Relaxed surfaces of SrCa5O6 (C2/m)

Miller indices refer to the conventional cell with roughly a = 6.0 Å, b = 10.4 Å, c = 6.0 Å, beta = 109.5°. A slab's termination, or an adsorbate's site, needn't be the most stable one. Unless it was free, the lattice is the bulk crystal's, which may come from another functional.

A (131) slab (15 Ca, 18 O and 3 Sr atoms), relaxed in r2SCAN:
36
Lattice="7.6832 0 0 3.0675 9.2225 0 0 0 20.388" pbc="T T F"
Sr 2.303 6.916 7.645
O 3.099 1.544 7.745
O 0.031 0.07 7.823
Ca 5.391 0.8 7.826
Ca 8.441 2.317 7.813
Ca 3.86 3.83 7.828
O 1.521 4.544 7.844
O 4.674 6.118 7.823
O 7.622 7.72 7.843
Ca 5.404 8.457 7.815
O 6.132 3.075 7.862
Ca 6.89 5.36 7.859
O 5.441 0.746 10.182
Sr 3.077 1.539 10.194
O 8.396 2.332 10.206
Ca 6.165 3.086 10.214
O 3.865 3.905 10.197
Ca 9.215 4.63 10.195
O 6.926 5.383 10.194
Ca 4.611 6.15 10.194
O 9.979 6.917 10.194
Ca 7.69 7.67 10.193
O 5.357 8.396 10.191
Ca 10.74 9.214 10.174
O 0.022 0.003 12.526
O 1.599 4.581 12.545
Ca 2.332 6.94 12.529
O 7.7 7.757 12.544
Ca 5.396 0.761 12.575
O 3.055 1.534 12.643
Ca 0.763 2.278 12.562
O 6.123 3.008 12.565
Ca 3.817 3.843 12.573
O 4.547 6.183 12.565
Ca 5.361 8.47 12.56
Sr 6.918 5.385 12.743

A (131) slab with F added as an adsorbate (15 Ca, 1 F, 18 O and 3 Sr atoms, net moment 1 μB), relaxed in r2SCAN with the first 24 atoms held:
37
Lattice="7.6832 0 0 3.0675 9.2225 0 0 0 20.388" pbc="T T F"
Sr 2.303 6.916 6.395
O 3.099 1.544 6.495
O 0.031 0.07 6.573
Ca 5.391 0.8 6.576
Ca 8.441 2.317 6.563
O 6.132 3.075 6.612
Ca 3.86 3.83 6.578
O 1.521 4.544 6.594
Ca 6.89 5.36 6.609
O 4.674 6.118 6.573
O 7.622 7.72 6.593
Ca 5.404 8.457 6.565
O 5.441 0.746 8.932
Sr 3.077 1.539 8.944
O 3.865 3.905 8.947
Ca 9.215 4.63 8.945
O 6.926 5.383 8.944
Ca 4.611 6.15 8.944
O 9.979 6.917 8.944
Ca 7.69 7.67 8.943
O 5.357 8.396 8.941
Ca 10.74 9.214 8.924
O 8.396 2.332 8.956
Ca 6.165 3.086 8.964
O 1.633 4.427 11.185
O 7.603 7.858 11.188
O 0.012 0.01 11.277
Ca 5.397 0.764 11.345
Ca 0.762 2.267 11.327
O 6.133 3.007 11.326
Ca 3.864 3.855 11.341
O 4.564 6.174 11.337
Ca 5.344 8.449 11.315
O 3.071 1.528 11.384
Ca 9.984 6.926 11.485
Sr 7.016 5.433 11.712
F 8.737 6.269 13.186

A (131) slab with F added as an adsorbate (15 Ca, 1 F, 18 O and 3 Sr atoms, net moment 1 μB), relaxed in r2SCAN with the first 24 atoms held:
37
Lattice="7.6832 0 0 3.0675 9.2225 0 0 0 20.388" pbc="T T F"
Sr 2.303 6.916 6.395
O 3.099 1.544 6.495
O 0.031 0.07 6.573
Ca 5.391 0.8 6.576
Ca 8.441 2.317 6.563
O 6.132 3.075 6.612
Ca 3.86 3.83 6.578
O 1.521 4.544 6.594
Ca 6.89 5.36 6.609
O 4.674 6.118 6.573
O 7.622 7.72 6.593
Ca 5.404 8.457 6.565
O 5.441 0.746 8.932
Sr 3.077 1.539 8.944
O 3.865 3.905 8.947
Ca 9.215 4.63 8.945
O 6.926 5.383 8.944
Ca 4.611 6.15 8.944
O 9.979 6.917 8.944
Ca 7.69 7.67 8.943
O 5.357 8.396 8.941
Ca 10.74 9.214 8.924
O 8.396 2.332 8.956
Ca 6.165 3.086 8.964
O 5.976 3.123 11.202
O 3.123 9.166 11.212
O 1.557 4.591 11.303
O 4.547 6.164 11.316
Ca 2.343 6.964 11.271
O 7.709 7.767 11.316
Ca 5.364 8.474 11.302
O 3.047 1.544 11.417
Ca 0.772 2.21 11.447
Ca 3.703 3.882 11.352
Ca 5.43 0.751 11.474
Sr 6.938 5.451 11.556
F 6.747 2.06 12.962

A (131) slab with F added as an adsorbate (15 Ca, 1 F, 18 O and 3 Sr atoms, net moment 1 μB), relaxed in r2SCAN with the first 24 atoms held:
37
Lattice="7.6832 0 0 3.0675 9.2225 0 0 0 20.388" pbc="T T F"
Sr 2.303 6.916 6.395
O 3.099 1.544 6.495
O 0.031 0.07 6.573
Ca 5.391 0.8 6.576
Ca 8.441 2.317 6.563
O 6.132 3.075 6.612
Ca 3.86 3.83 6.578
O 1.521 4.544 6.594
Ca 6.89 5.36 6.609
O 4.674 6.118 6.573
O 7.622 7.72 6.593
Ca 5.404 8.457 6.565
O 5.441 0.746 8.932
Sr 3.077 1.539 8.944
O 3.865 3.905 8.947
Ca 9.215 4.63 8.945
O 6.926 5.383 8.944
Ca 4.611 6.15 8.944
O 9.979 6.917 8.944
Ca 7.69 7.67 8.943
O 5.357 8.396 8.941
Ca 10.74 9.214 8.924
O 8.396 2.332 8.956
Ca 6.165 3.086 8.964
O 5.972 2.982 11.22
O 1.637 4.642 11.234
O 0.004 0.005 11.278
Ca 3.739 3.899 11.344
O 4.553 6.175 11.321
Ca 2.335 6.936 11.273
O 7.689 7.743 11.309
Ca 5.344 8.442 11.31
Ca 5.365 0.669 11.372
O 3.064 1.531 11.406
Ca 0.806 2.272 11.451
Sr 6.96 5.362 11.634
F 7.275 3.332 13.028

A (131) slab with F added as an adsorbate (15 Ca, 1 F, 18 O and 3 Sr atoms, net moment 0.9 μB), relaxed in r2SCAN with the first 24 atoms held:
37
Lattice="7.6832 0 0 3.0675 9.2225 0 0 0 20.388" pbc="T T F"
Sr 2.303 6.916 6.395
O 3.099 1.544 6.495
O 0.031 0.07 6.573
Ca 5.391 0.8 6.576
Ca 8.441 2.317 6.563
O 6.132 3.075 6.612
Ca 3.86 3.83 6.578
O 1.521 4.544 6.594
Ca 6.89 5.36 6.609
O 4.674 6.118 6.573
O 7.622 7.72 6.593
Ca 5.404 8.457 6.565
O 5.441 0.746 8.932
Sr 3.077 1.539 8.944
O 3.865 3.905 8.947
Ca 9.215 4.63 8.945
O 6.926 5.383 8.944
Ca 4.611 6.15 8.944
O 9.979 6.917 8.944
Ca 7.69 7.67 8.943
O 5.357 8.396 8.941
Ca 10.74 9.214 8.924
O 8.396 2.332 8.956
Ca 6.165 3.086 8.964
O 6.206 2.905 11.215
O 4.512 6.307 11.205
O 0.013 0.003 11.265
Ca 5.399 0.746 11.344
Ca 0.785 2.289 11.323
O 1.588 4.58 11.328
Ca 9.977 6.923 11.292
O 7.688 7.75 11.303
Ca 5.354 8.468 11.321
O 3.065 1.519 11.397
Ca 3.862 3.872 11.563
Sr 6.821 5.337 11.705
F 5.156 4.503 13.246
